Relaxed structures from a DFT study of C on O's site next to Ti on Hf's site in HfO2 (P21/c); at a 3-fold site of O

They can include metastable forms, forms that only their symmetry keeps from distorting, and reference structures, such as a clean host or a free molecule. Many lattices were held, and may come from another functional. Learned potentials proposed many of the starting structures, and made any amorphous part.

A supercell with the defect (1 C, 31 Hf, 63 O and 1 Ti atoms, charge +4), relaxed in HSE06:
96
Lattice="1.7293 0 -10.4475 9.3624 0 5.2101 -5.1136 -10.3633 0.0068" pbc="T T T"
Hf -2.556 -10.293 -8.863
O -0.805 -6.193 -8.605
O 4.25 -1.055 -8.459
O 1.091 -9.016 -7.988
O 1.066 -3.86 -7.961
O 1.586 -6.49 -7.745
O 1.51 -1.333 -7.713
O -1.609 -9.269 -7.312
O 3.417 -4.19 -7.114
Hf -0.016 -5.406 -6.746
Hf 5.037 -5.352 -6.745
Hf 5.076 -0.207 -6.75
Hf 2.229 -7.971 -6.308
Hf 2.184 -2.795 -6.297
Hf 7.302 -2.809 -6.309
O -1.249 -6.843 -5.959
O 3.911 -6.844 -5.985
O 3.791 -1.541 -5.886
O 0.667 -9.086 -5.359
O 5.982 -8.979 -5.297
O 0.63 -3.916 -5.332
O 5.712 -3.916 -5.331
O 6.262 -6.452 -5.15
O 1.107 -6.438 -5.126
O 1.067 -1.252 -5.104
O 6.196 -1.266 -5.134
O -2.13 -8.775 -4.458
O 3.012 -8.685 -4.474
O 2.96 -3.498 -4.474
O 8.05 -3.513 -4.462
Hf -0.465 -7.559 -4.171
Hf 4.669 -7.554 -4.119
Hf -0.488 -2.399 -4.143
Hf 4.634 -2.372 -4.145
Hf 9.711 -2.404 -4.146
Hf -3.394 -10.211 -3.765
Hf 1.809 -10.147 -3.772
Hf 1.769 -4.969 -3.706
Hf 6.878 -4.974 -3.694
O 3.449 -6.079 -3.38
O 8.579 -0.893 -3.42
O -1.722 -6.172 -3.329
O 3.429 -0.901 -3.217
O 0.193 -9.052 -2.755
O 5.29 -9.061 -2.726
O 0.129 -3.908 -2.7
O 5.325 -3.856 -2.726
O 0.645 -6.526 -2.504
O 5.774 -6.52 -2.506
O 0.676 -1.352 -2.489
O 5.858 -1.359 -2.535
O 7.658 -4.309 -1.861
O 2.538 -4.177 -1.869
O 2.475 -9.483 -1.849
Hf 4.503 -0.19 -1.61
Hf -0.953 -5.443 -1.549
Hf 4.211 -5.374 -1.535
Hf 9.286 -0.207 -1.537
O -2.754 -9.576 -1.318
Hf 1.371 -7.961 -1.106
Hf 6.446 -7.986 -1.114
Hf 1.189 -2.88 -1.118
Hf 6.464 -2.861 -1.101
O 3.017 -6.845 -0.776
O 8.123 -1.709 -0.778
O -2.293 -7.122 -0.676
O 2.816 -1.171 -0.577
C 2.214 -0.013 -0.336
O -0.222 -9.091 -0.125
O 4.876 -9.106 -0.133
O -0.255 -3.953 -0.132
O 4.85 -3.897 -0.119
O 0.167 -6.426 0.091
O 5.342 -6.442 0.119
O 0.138 -1.295 0.101
O 5.296 -1.286 0.064
O 2.108 -3.437 0.678
O 2.087 -8.646 0.775
O 7.194 -3.523 0.776
Hf 3.785 -7.556 1.076
Hf -1.173 -7.5 1.146
Hf 3.815 -2.4 1.171
Hf 0.926 -10.146 1.522
Hf 6.007 -4.977 1.507
Hf 0.934 -4.905 1.509
O 2.61 -6.039 1.816
O 7.741 -0.874 1.826
O 4.588 -9.009 2.512
O 4.458 -3.84 2.498
O 4.918 -1.306 2.716
O 4.88 -6.524 2.76
O 1.701 -9.438 3.373
O 6.725 -4.361 3.415
Hf 8.469 -0.207 3.683
Ti 5.398 -7.733 4.09
O 7.258 -1.7 4.402

A supercell with the defect (1 C, 31 Hf, 63 O and 1 Ti atoms, charge +4), relaxed in PBEsol:
96
Lattice="1.7293 0 -10.4475 9.3624 0 5.2101 -5.1136 -10.3633 0.0068" pbc="T T T"
Hf -2.554 -10.28 -8.864
O -0.803 -6.185 -8.621
O 4.255 -1.045 -8.469
O 1.084 -9.015 -7.971
O 1.057 -3.858 -7.952
O 1.596 -6.491 -7.749
O 1.518 -1.338 -7.724
O -1.607 -9.27 -7.303
O 3.411 -4.205 -7.098
Hf -0.009 -5.412 -6.748
Hf 5.047 -5.36 -6.745
Hf 5.084 -0.212 -6.748
Hf 2.219 -7.977 -6.308
Hf 2.177 -2.802 -6.298
Hf 7.299 -2.813 -6.307
O -1.243 -6.853 -5.974
O 3.92 -6.865 -6.005
O 3.794 -1.55 -5.898
O 0.654 -9.089 -5.348
O 5.971 -8.989 -5.298
O 0.62 -3.92 -5.324
O 5.705 -3.921 -5.321
O 6.271 -6.451 -5.157
O 1.116 -6.437 -5.132
O 6.205 -1.265 -5.138
O 1.076 -1.25 -5.116
O 2.997 -8.664 -4.453
O 2.951 -3.485 -4.458
O -2.136 -8.764 -4.45
O 8.043 -3.495 -4.443
Hf -0.46 -7.553 -4.17
Hf 4.673 -7.55 -4.122
Hf -0.479 -2.394 -4.14
Hf 4.638 -2.367 -4.143
Hf 9.721 -2.398 -4.146
Hf -3.4 -10.205 -3.763
Hf 1.799 -10.141 -3.768
Hf 1.759 -4.964 -3.704
Hf 6.87 -4.97 -3.695
O 3.458 -6.063 -3.4
O 8.589 -0.874 -3.438
O -1.718 -6.158 -3.344
O 3.432 -0.894 -3.227
O 5.284 -9.055 -2.721
O 0.185 -9.043 -2.746
O 0.117 -3.906 -2.694
O 5.315 -3.852 -2.719
O 0.652 -6.525 -2.51
O 5.784 -6.52 -2.515
O 0.689 -1.355 -2.499
O 5.865 -1.363 -2.54
O 2.535 -4.189 -1.855
O 2.46 -9.507 -1.827
O 7.65 -4.324 -1.846
Hf 4.503 -0.194 -1.608
Hf -0.955 -5.453 -1.544
Hf 4.218 -5.38 -1.536
Hf 9.293 -0.213 -1.538
O -2.771 -9.575 -1.334
Hf 1.36 -7.967 -1.105
Hf 6.439 -7.99 -1.114
Hf 1.184 -2.882 -1.117
Hf 6.459 -2.866 -1.099
O 3.026 -6.866 -0.798
O 8.135 -1.728 -0.796
O -2.278 -7.122 -0.691
O 2.819 -1.181 -0.58
C 2.207 -0.013 -0.334
O -0.242 -9.096 -0.112
O 4.864 -9.107 -0.127
O -0.267 -3.958 -0.123
O 4.839 -3.9 -0.111
O 0.181 -6.429 0.087
O 5.351 -6.44 0.106
O 0.156 -1.293 0.09
O 5.307 -1.286 0.062
O 2.102 -3.429 0.691
O 2.07 -8.626 0.794
O 7.185 -3.504 0.795
Hf 3.789 -7.552 1.073
Hf -1.171 -7.506 1.146
Hf 3.82 -2.395 1.168
Hf 0.92 -10.145 1.524
Hf 5.997 -4.971 1.506
Hf 0.928 -4.904 1.508
O 2.62 -6.025 1.798
O 7.754 -0.853 1.807
O 4.572 -9.009 2.516
O 4.449 -3.838 2.508
O 4.89 -6.525 2.741
O 4.928 -1.307 2.714
O 1.689 -9.459 3.395
O 6.714 -4.376 3.432
Hf 8.478 -0.205 3.685
Ti 5.399 -7.741 4.083
O 7.274 -1.719 4.384

A supercell with the defect (1 C, 31 Hf, 63 O and 1 Ti atoms, charge +4), relaxed in RPBE:
96
Lattice="1.7293 0 -10.4475 9.3624 0 5.2101 -5.1136 -10.3633 0.0068" pbc="T T T"
Hf -2.549 -10.27 -8.867
O -0.807 -6.19 -8.633
O 4.246 -1.057 -8.461
O 1.079 -9.022 -7.967
O 1.042 -3.858 -7.948
O 1.604 -6.497 -7.753
O 1.527 -1.334 -7.724
O -1.581 -9.224 -7.346
O 3.405 -4.209 -7.087
Hf 5.084 -0.202 -6.752
Hf -0.008 -5.408 -6.747
Hf 5.049 -5.356 -6.748
Hf 2.22 -7.974 -6.31
Hf 2.175 -2.793 -6.298
Hf 7.302 -2.808 -6.309
O 3.938 -6.886 -6.031
O -1.241 -6.848 -5.975
O 3.779 -1.52 -5.89
O 0.641 -9.087 -5.347
O 5.964 -8.991 -5.295
O 0.608 -3.922 -5.319
O 5.691 -3.921 -5.32
O 6.287 -6.45 -5.16
O 1.131 -6.435 -5.136
O 6.216 -1.263 -5.148
O 1.083 -1.249 -5.117
O -2.129 -8.775 -4.453
O 2.944 -3.475 -4.451
O 2.978 -8.638 -4.424
O 8.027 -3.474 -4.419
Hf -0.456 -7.553 -4.171
Hf 4.675 -7.552 -4.122
Hf -0.479 -2.399 -4.135
Hf 4.638 -2.37 -4.145
Hf 9.724 -2.4 -4.145
Hf -3.394 -10.212 -3.759
Hf 1.798 -10.144 -3.77
Hf 1.758 -4.965 -3.704
Hf 6.867 -4.973 -3.696
O 8.608 -0.846 -3.468
O 3.472 -6.045 -3.423
O -1.719 -6.162 -3.349
O 3.431 -0.909 -3.219
O 5.276 -9.053 -2.714
O 0.169 -9.037 -2.744
O 0.1 -3.907 -2.689
O 5.303 -3.85 -2.716
O 5.882 -1.367 -2.551
O 0.666 -6.522 -2.512
O 5.793 -6.52 -2.519
O 0.704 -1.358 -2.5
O 2.434 -9.535 -1.796
O 7.637 -4.341 -1.827
O 2.536 -4.184 -1.847
Hf 4.51 -0.199 -1.609
Hf -0.963 -5.459 -1.535
Hf 4.219 -5.376 -1.538
Hf 9.29 -0.21 -1.535
O -2.76 -9.573 -1.347
Hf 1.353 -7.962 -1.102
Hf 6.442 -7.986 -1.116
Hf 1.181 -2.879 -1.115
Hf 6.459 -2.864 -1.099
O 3.036 -6.883 -0.822
O 8.153 -1.754 -0.822
O -2.265 -7.133 -0.706
O 2.825 -1.183 -0.581
C 2.221 -0.002 -0.334
O -0.26 -9.106 -0.106
O 4.853 -9.106 -0.123
O -0.281 -3.964 -0.116
O 4.823 -3.901 -0.11
O 0.183 -6.438 0.088
O 5.365 -6.441 0.1
O 0.166 -1.29 0.091
O 5.326 -1.292 0.059
O 2.094 -3.428 0.699
O 2.049 -8.601 0.823
O 7.168 -3.486 0.823
Hf 3.789 -7.56 1.072
Hf -1.185 -7.523 1.148
Hf 3.818 -2.401 1.166
Hf 0.922 -10.155 1.522
Hf 5.994 -4.978 1.507
Hf 0.924 -4.913 1.507
O 2.634 -6.008 1.775
O 7.779 -0.823 1.778
O 4.564 -9.011 2.522
O 4.439 -3.838 2.512
O 4.901 -6.53 2.733
O 4.939 -1.308 2.707
O 1.676 -9.484 3.426
O 6.691 -4.405 3.462
Hf 8.487 -0.196 3.689
Ti 5.405 -7.742 4.077
O 7.298 -1.747 4.35

A supercell with the defect (1 C, 31 Hf, 63 O and 1 Ti atoms, charge +4), relaxed in r2SCAN:
96
Lattice="1.7293 0 -10.4475 9.3624 0 5.2101 -5.1136 -10.3633 0.0068" pbc="T T T"
Hf -2.554 -10.285 -8.864
O -0.804 -6.19 -8.618
O 4.251 -1.052 -8.462
O 1.084 -9.018 -7.977
O 1.054 -3.859 -7.955
O 1.593 -6.492 -7.748
O 1.518 -1.335 -7.717
O -1.606 -9.262 -7.312
O 3.41 -4.199 -7.102
Hf -0.012 -5.407 -6.746
Hf 5.042 -5.353 -6.747
Hf 5.081 -0.206 -6.749
Hf 2.223 -7.971 -6.308
Hf 2.179 -2.794 -6.296
Hf 7.301 -2.809 -6.309
O 3.921 -6.86 -6.004
O -1.243 -6.85 -5.969
O 3.791 -1.54 -5.891
O 0.655 -9.087 -5.353
O 5.97 -8.988 -5.297
O 0.62 -3.918 -5.326
O 5.703 -3.918 -5.326
O 6.271 -6.45 -5.155
O 1.117 -6.438 -5.13
O 1.076 -1.252 -5.108
O 6.206 -1.266 -5.139
O 2.998 -8.667 -4.454
O 2.953 -3.489 -4.462
O -2.134 -8.769 -4.45
O 8.041 -3.498 -4.444
Hf -0.461 -7.558 -4.169
Hf 4.671 -7.553 -4.121
Hf -0.482 -2.399 -4.139
Hf 4.637 -2.373 -4.144
Hf 9.717 -2.404 -4.144
Hf -3.395 -10.211 -3.759
Hf 1.803 -10.147 -3.769
Hf 1.763 -4.968 -3.706
Hf 6.873 -4.975 -3.695
O 3.459 -6.066 -3.398
O 8.59 -0.877 -3.437
O -1.716 -6.163 -3.341
O 3.432 -0.903 -3.222
O 5.283 -9.058 -2.722
O 0.184 -9.046 -2.749
O 0.12 -3.905 -2.696
O 5.316 -3.854 -2.722
O 0.655 -6.524 -2.508
O 5.783 -6.52 -2.513
O 0.688 -1.353 -2.492
O 5.868 -1.361 -2.54
O 2.537 -4.181 -1.858
O 2.461 -9.501 -1.828
O 7.649 -4.322 -1.846
Hf 4.503 -0.194 -1.609
Hf -0.954 -5.448 -1.543
Hf 4.216 -5.374 -1.536
Hf 9.29 -0.208 -1.536
O -2.761 -9.58 -1.343
Hf 1.363 -7.961 -1.106
Hf 6.442 -7.985 -1.114
Hf 1.188 -2.877 -1.115
Hf 6.462 -2.861 -1.1
O 3.025 -6.861 -0.796
O 8.135 -1.726 -0.795
O -2.276 -7.124 -0.69
O 2.818 -1.178 -0.58
C 2.218 -0.006 -0.341
O -0.24 -9.096 -0.117
O 4.865 -9.106 -0.128
O -0.266 -3.955 -0.124
O 4.838 -3.898 -0.115
O 0.179 -6.431 0.089
O 5.353 -6.441 0.11
O 0.151 -1.294 0.098
O 5.308 -1.287 0.062
O 2.102 -3.433 0.689
O 2.071 -8.629 0.793
O 7.184 -3.507 0.795
Hf 3.787 -7.557 1.073
Hf -1.175 -7.509 1.145
Hf 3.816 -2.4 1.167
Hf 0.922 -10.15 1.523
Hf 6.001 -4.977 1.507
Hf 0.928 -4.908 1.509
O 2.619 -6.028 1.799
O 7.754 -0.856 1.808
O 4.57 -9.011 2.515
O 4.449 -3.84 2.504
O 4.89 -6.523 2.745
O 4.928 -1.307 2.712
O 1.689 -9.455 3.394
O 6.713 -4.376 3.433
Hf 8.475 -0.202 3.687
Ti 5.4 -7.738 4.082
O 7.273 -1.718 4.383
